Relaxed point defects in IrN2 (P21/c)

Each is one defect in a periodic cell, named by the atoms that it adds and removes. Nearby atoms may have rearranged, and its site needn't be the most stable one. Unless it was free, the lattice is the bulk crystal's, which may come from another functional.

One interstitial P atom (Ir32N64P, charge -1), loosely relaxed in r2SCAN:
97
Lattice="0 9.7974 0 -9.6736 4.8987 -0.0202 -3.0368 4.8987 9.2693" pbc="T T T"
N -3.51 2.878 0.713
N -8.373 7.761 0.741
N -3.6 7.78 0.71
N -8.351 12.649 0.711
N -6.033 4.406 0.915
N -1.217 4.424 0.933
N -6.077 9.309 0.929
N -1.236 9.315 0.868
Ir -8.863 4.874 0.958
Ir -4.054 4.896 1.006
Ir -8.92 9.797 1.013
Ir -4.087 9.789 1.002
Ir -1.63 7.342 1.158
Ir -1.56 2.453 1.274
Ir -6.432 7.33 1.285
Ir -6.398 12.234 1.278
N -9.258 6.854 1.387
N -4.443 6.866 1.371
N -9.309 11.766 1.354
N -4.401 11.77 1.368
N -2.107 10.243 1.464
N -6.919 5.305 1.563
N -2.111 5.336 1.552
N -6.952 10.214 1.577
N -8.834 14.018 2.856
N -4.254 4.475 3.041
N -9.075 9.339 3.03
N -4.401 9.335 2.982
N -2.027 7.781 3.143
N -1.995 2.953 3.219
N -6.813 7.799 3.237
Ir -4.826 7.34 3.33
Ir -9.453 12.064 3.331
Ir -4.804 12.25 3.309
N -6.736 12.701 3.251
Ir -9.681 7.422 3.359
Ir -2.518 9.839 3.477
Ir -2.309 4.91 3.599
Ir -7.137 9.774 3.618
Ir -7.077 14.667 3.61
N -5.129 5.378 3.705
N -9.974 10.197 3.71
N -5.193 10.266 3.675
P -10.107 14.071 3.772
N -7.702 6.898 3.896
N -2.858 6.925 3.891
N -2.912 11.859 3.877
N -7.583 11.78 3.953
N -10.418 15.571 3.984
N -9.829 7.791 5.4
N -4.996 7.774 5.358
N -5 12.668 5.355
N -2.674 9.372 5.53
N -9.808 12.6 5.51
N -2.704 4.424 5.563
N -7.537 9.309 5.566
N -7.5 14.215 5.592
Ir -5.527 4.893 5.657
Ir -10.394 9.782 5.666
Ir -5.543 9.791 5.651
Ir -7.869 7.338 5.923
Ir -3.041 7.362 5.91
Ir -3.047 12.243 5.913
Ir -10.34 14.72 5.87
N -5.884 6.864 6.017
N -5.874 11.761 6.023
Ir -7.854 12.227 5.963
N -10.746 11.741 6.054
N -10.728 16.692 6.08
N -3.586 5.33 6.201
N -8.423 10.209 6.214
N -3.591 10.226 6.203
N -8.337 15.132 6.244
N -10.614 9.372 7.683
N -5.775 9.372 7.683
N -5.777 14.27 7.686
N -10.615 14.241 7.824
N -8.299 7.821 7.876
N -3.47 7.832 7.874
N -8.314 12.709 7.9
N -3.466 12.723 7.851
Ir -6.315 7.35 7.964
Ir -11.177 12.239 7.993
Ir -6.316 12.25 7.984
Ir -11.152 17.153 7.981
Ir -8.656 9.79 8.236
Ir -3.821 9.798 8.227
Ir -3.818 14.697 8.215
N -11.523 10.283 8.306
N -6.667 10.271 8.327
Ir -8.655 14.687 8.254
N -6.662 15.171 8.325
N -11.52 15.175 8.365
N -4.361 6.922 8.513
N -9.207 11.804 8.535
N -4.352 11.807 8.454
N -9.198 16.714 8.528

One interstitial P atom (Ir32N64P, charge +1), loosely relaxed in r2SCAN:
97
Lattice="0 9.7974 0 -9.6736 4.8987 -0.0202 -3.0368 4.8987 9.2693" pbc="T T T"
N -3.505 2.867 0.718
N -8.351 7.763 0.741
N -3.524 7.762 0.726
N -8.328 12.654 0.696
N -6.019 4.403 0.912
N -1.204 4.414 0.933
N -6.049 9.308 0.924
N -1.204 9.319 0.9
Ir -8.848 4.884 0.95
Ir -4.043 4.882 1.009
Ir -8.897 9.786 1.002
Ir -4.06 9.786 0.999
Ir -1.55 2.449 1.283
Ir -6.391 7.331 1.279
Ir -1.578 7.322 1.261
N -9.253 11.743 1.31
Ir -6.384 12.233 1.28
N -4.416 6.849 1.372
N -9.244 6.858 1.382
N -4.397 11.757 1.367
N -2.092 10.235 1.491
N -6.902 5.307 1.554
N -2.096 5.312 1.571
N -6.933 10.206 1.566
N -8.827 14.037 2.839
N -4.264 4.469 3.044
N -4.399 9.341 2.989
N -9.079 9.366 3.022
N -2.135 7.746 3.137
N -2.006 2.94 3.222
N -6.821 7.808 3.241
N -6.76 12.7 3.245
Ir -4.848 7.344 3.333
Ir -9.681 7.445 3.35
Ir -9.544 12.1 3.269
Ir -4.819 12.244 3.318
Ir -2.509 9.81 3.503
Ir -2.322 4.883 3.608
Ir -7.152 9.781 3.611
Ir -7.072 14.669 3.6
N -5.136 5.377 3.707
N -9.998 10.216 3.692
N -5.2 10.267 3.679
P -10.041 14.144 3.81
N -7.705 6.905 3.891
N -2.867 6.879 3.885
N -7.645 11.787 3.924
N -2.914 11.839 3.878
N -10.434 15.615 3.988
N -9.836 7.805 5.399
N -5.015 7.781 5.357
N -5.014 12.668 5.359
N -9.829 12.596 5.451
N -2.718 4.421 5.573
N -7.549 9.315 5.561
N -2.679 9.372 5.554
N -7.505 14.216 5.587
Ir -5.534 4.897 5.657
Ir -10.403 9.789 5.654
Ir -5.555 9.797 5.653
Ir -7.876 7.344 5.924
Ir -3.064 7.369 5.923
Ir -7.879 12.227 5.946
Ir -3.068 12.241 5.927
Ir -10.338 14.747 5.878
N -5.895 6.866 6.015
N -10.767 11.74 6.033
N -5.897 11.762 6.022
N -10.731 16.709 6.083
N -3.598 5.33 6.211
N -8.436 10.213 6.211
N -3.602 10.224 6.212
N -8.333 15.138 6.246
N -10.615 9.372 7.672
N -5.778 9.37 7.683
N -5.772 14.266 7.686
N -10.604 14.237 7.814
N -8.294 7.821 7.877
N -3.471 7.831 7.874
N -8.3 12.714 7.892
N -3.472 12.725 7.877
Ir -6.308 7.344 7.964
Ir -11.161 12.237 7.979
Ir -6.315 12.242 7.971
Ir -11.157 17.153 7.973
Ir -8.655 9.785 8.234
Ir -3.826 9.793 8.232
Ir -3.818 14.693 8.226
N -11.517 10.282 8.295
N -6.67 10.269 8.324
Ir -8.641 14.688 8.254
N -6.652 15.169 8.325
N -11.513 15.166 8.352
N -4.358 6.919 8.517
N -9.199 11.806 8.531
N -4.363 11.816 8.514
N -9.193 16.714 8.523

One interstitial P atom (Ir32N64P, charge +3), loosely relaxed in r2SCAN:
97
Lattice="0 9.7974 0 -9.6736 4.8987 -0.0202 -3.0368 4.8987 9.2693" pbc="T T T"
N -3.509 2.873 0.736
N -8.36 7.82 0.719
N -8.327 12.643 0.701
N -3.491 7.775 0.763
N -5.963 9.353 0.837
N -6.006 4.394 0.898
N -1.232 4.448 0.928
Ir -8.816 4.881 0.914
N -1.157 9.303 0.901
Ir -4.044 4.897 1.013
Ir -8.897 9.805 1.006
N -9.264 6.951 1.221
Ir -6.36 7.352 1.242
Ir -3.912 9.793 1.178
Ir -1.539 2.477 1.262
Ir -1.547 7.332 1.295
Ir -6.375 12.211 1.264
N -4.397 6.869 1.381
N -9.244 11.751 1.356
N -4.364 11.758 1.416
N -6.866 5.308 1.542
N -6.896 10.202 1.529
N -1.965 10.258 1.513
N -2.103 5.341 1.582
N -8.795 13.839 2.801
N -9.123 9.417 3.045
N -4.276 4.457 3.052
N -4.431 9.31 3.106
N -2.053 2.945 3.225
N -6.799 7.844 3.212
N -2.009 7.825 3.211
N -6.769 12.652 3.239
P -9.152 15.292 3.161
Ir -4.849 7.332 3.349
Ir -9.645 12.174 3.326
Ir -4.831 12.241 3.336
Ir -2.546 9.8 3.442
Ir -9.782 7.518 3.455
Ir -2.341 4.91 3.619
Ir -7.169 9.795 3.604
Ir -7.041 14.626 3.589
N -5.102 5.362 3.729
N -10.043 10.276 3.713
N -5.235 10.269 3.71
N -2.868 6.928 3.899
N -7.657 6.992 3.911
N -7.692 11.781 3.902
N -2.93 11.833 3.875
N -10.426 15.343 4.047
N -5.027 7.776 5.379
N -9.851 12.675 5.396
N -5.029 12.665 5.385
N -9.866 7.804 5.452
N -2.655 9.379 5.51
N -2.739 4.431 5.578
N -7.577 9.339 5.577
N -7.486 14.187 5.562
Ir -5.546 4.897 5.685
Ir -10.427 9.808 5.658
Ir -5.58 9.796 5.664
Ir -7.88 7.368 5.925
Ir -3.065 7.375 5.916
Ir -7.905 12.23 5.929
Ir -3.085 12.238 5.928
Ir -10.291 14.712 5.934
N -5.906 6.871 6.04
N -10.764 11.781 6.009
N -5.921 11.762 6.036
N -8.325 15.157 6.134
N -10.747 16.685 6.105
N -3.616 5.344 6.219
N -8.461 10.232 6.212
N -3.599 10.223 6.176
N -10.629 9.364 7.668
N -5.801 9.364 7.682
N -5.841 14.278 7.742
N -8.349 12.726 7.84
N -10.753 14.219 7.795
N -8.325 7.823 7.879
N -3.508 7.837 7.864
N -3.509 12.725 7.877
Ir -6.36 7.338 7.991
Ir -11.192 12.234 7.966
Ir -6.342 12.256 7.985
Ir -11.193 17.161 7.971
Ir -8.799 14.693 8.073
Ir -8.665 9.793 8.233
Ir -3.87 9.802 8.245
Ir -3.858 14.699 8.229
N -11.53 10.269 8.258
N -6.683 10.271 8.33
N -6.765 15.129 8.423
N -11.581 15.181 8.358
N -4.398 6.928 8.508
N -9.218 11.815 8.506
N -4.395 11.821 8.526
N -9.239 16.716 8.491

One interstitial P atom (Ir32N64P, atomic moments summing to 0.9 μB), loosely relaxed in r2SCAN:
97
Lattice="0 9.7974 0 -9.6736 4.8987 -0.0202 -3.0368 4.8987 9.2693" pbc="T T T"
N -3.507 2.871 0.717
N -8.362 7.761 0.739
N -3.56 7.769 0.719
N -8.335 12.649 0.699
N -6.027 4.406 0.913
N -1.209 4.417 0.932
N -6.063 9.309 0.926
N -1.216 9.315 0.884
Ir -8.856 4.877 0.955
Ir -4.05 4.889 1.008
Ir -8.907 9.789 1.008
Ir -4.073 9.787 1.002
Ir -1.601 7.328 1.214
Ir -1.554 2.45 1.279
Ir -6.414 7.334 1.283
N -9.277 11.755 1.328
Ir -6.392 12.235 1.283
N -9.25 6.854 1.384
N -4.431 6.858 1.366
N -4.399 11.762 1.368
N -2.098 10.234 1.482
N -6.911 5.308 1.557
N -2.102 5.321 1.561
N -6.942 10.21 1.572
N -8.823 14.023 2.844
N -4.259 4.47 3.043
N -9.077 9.349 3.025
N -4.398 9.335 2.988
N -2.126 7.766 3.131
N -1.998 2.947 3.222
N -6.817 7.807 3.238
Ir -4.841 7.334 3.327
Ir -9.489 12.075 3.287
Ir -4.807 12.242 3.317
N -6.742 12.704 3.25
Ir -9.679 7.429 3.356
Ir -2.51 9.817 3.494
Ir -2.317 4.9 3.603
Ir -7.147 9.78 3.615
Ir -7.078 14.672 3.604
N -5.135 5.374 3.706
N -9.985 10.208 3.695
N -5.195 10.264 3.678
P -10.06 14.106 3.795
N -7.703 6.906 3.894
N -2.877 6.905 3.894
N -7.613 11.789 3.944
N -2.908 11.846 3.879
N -10.422 15.59 3.988
N -9.833 7.802 5.4
N -5.005 7.776 5.356
N -5.005 12.668 5.36
N -2.674 9.371 5.547
N -9.819 12.606 5.479
N -2.709 4.423 5.566
N -7.543 9.313 5.563
N -7.5 14.218 5.589
Ir -5.527 4.895 5.659
Ir -10.397 9.79 5.658
Ir -5.547 9.794 5.652
Ir -7.872 7.343 5.924
Ir -3.051 7.367 5.919
Ir -3.057 12.243 5.923
Ir -10.334 14.737 5.88
N -5.889 6.865 6.016
N -10.757 11.746 6.04
N -5.888 11.762 6.023
Ir -7.869 12.231 5.952
N -10.729 16.703 6.08
N -3.591 5.331 6.205
N -8.429 10.214 6.21
N -3.596 10.224 6.208
N -8.333 15.138 6.246
N -10.616 9.374 7.675
N -5.777 9.368 7.682
N -5.775 14.267 7.687
N -10.611 14.24 7.82
N -8.296 7.823 7.877
N -3.47 7.832 7.876
N -8.307 12.713 7.896
N -3.47 12.727 7.867
Ir -6.311 7.344 7.966
Ir -11.17 12.238 7.985
Ir -6.317 12.242 7.972
Ir -11.159 17.154 7.974
Ir -8.658 9.789 8.233
Ir -3.827 9.796 8.228
Ir -3.819 14.696 8.219
N -11.521 10.283 8.3
N -6.67 10.268 8.324
Ir -8.649 14.688 8.254
N -6.657 15.168 8.326
N -11.517 15.17 8.36
N -4.359 6.92 8.516
N -9.204 11.805 8.531
N -4.36 11.814 8.493
N -9.196 16.716 8.526

One interstitial P atom (Ir32N64P, charge +2, atomic moments summing to 0.9 μB), loosely relaxed in r2SCAN:
97
Lattice="0 9.7974 0 -9.6736 4.8987 -0.0202 -3.0368 4.8987 9.2693" pbc="T T T"
N -3.509 2.869 0.716
N -8.358 7.757 0.745
N -3.527 7.763 0.722
N -8.333 12.654 0.698
N -6.025 4.402 0.911
N -1.211 4.412 0.938
Ir -8.861 4.881 0.946
N -6.054 9.308 0.915
N -1.212 9.317 0.898
Ir -4.049 4.886 1.007
Ir -8.903 9.78 1.004
Ir -4.066 9.79 0.99
Ir -1.554 2.446 1.284
Ir -6.392 7.328 1.274
Ir -1.581 7.323 1.261
N -9.255 11.742 1.31
Ir -6.389 12.231 1.276
N -9.25 6.853 1.386
N -4.418 6.852 1.368
N -4.4 11.759 1.363
N -2.099 10.231 1.495
N -6.906 5.306 1.558
N -2.1 5.311 1.571
N -6.936 10.203 1.559
N -8.83 14.041 2.84
N -4.26 4.467 3.042
N -4.391 9.342 2.986
N -9.075 9.351 3.018
N -2.135 7.743 3.134
N -2.002 2.937 3.224
N -6.814 7.808 3.237
N -6.754 12.699 3.24
Ir -4.842 7.345 3.33
Ir -9.538 12.088 3.266
Ir -4.815 12.24 3.318
Ir -9.681 7.432 3.363
Ir -2.5 9.808 3.51
Ir -2.319 4.886 3.608
Ir -7.146 9.778 3.612
Ir -7.071 14.669 3.601
N -5.128 5.376 3.702
N -9.992 10.204 3.688
N -5.194 10.267 3.675
P -10.042 14.127 3.817
N -7.695 6.907 3.889
N -2.862 6.879 3.89
N -7.638 11.787 3.92
N -2.909 11.837 3.878
N -10.425 15.599 4.039
N -9.83 7.812 5.406
N -5.005 7.785 5.356
N -5.01 12.668 5.36
N -9.823 12.603 5.457
N -2.715 4.424 5.57
N -7.549 9.32 5.559
N -2.669 9.381 5.561
Ir -5.549 9.795 5.649
N -7.498 14.216 5.571
Ir -5.525 4.898 5.654
Ir -10.4 9.792 5.651
Ir -7.861 7.349 5.92
Ir -3.054 7.366 5.927
Ir -7.874 12.228 5.94
Ir -3.065 12.24 5.929
Ir -10.31 14.751 5.925
N -5.882 6.871 6.013
N -10.761 11.745 6.034
N -5.892 11.762 6.022
N -10.72 16.72 6.095
N -3.593 5.335 6.203
N -8.432 10.217 6.209
N -3.59 10.227 6.219
N -8.316 15.16 6.212
N -10.617 9.374 7.671
N -5.779 9.366 7.683
N -5.786 14.265 7.682
N -10.647 14.231 7.827
N -8.3 7.822 7.873
N -3.478 7.831 7.876
N -8.311 12.712 7.884
N -3.479 12.728 7.877
Ir -6.315 7.347 7.961
Ir -11.168 12.237 7.982
Ir -6.32 12.242 7.971
Ir -11.163 17.164 7.975
Ir -8.655 9.786 8.237
Ir -3.832 9.796 8.238
Ir -8.674 14.689 8.228
Ir -3.824 14.698 8.224
N -11.518 10.28 8.296
N -6.669 10.266 8.323
N -6.653 15.169 8.32
N -11.527 15.177 8.365
N -4.363 6.919 8.517
N -9.203 11.803 8.528
N -4.368 11.818 8.514
N -9.2 16.716 8.517
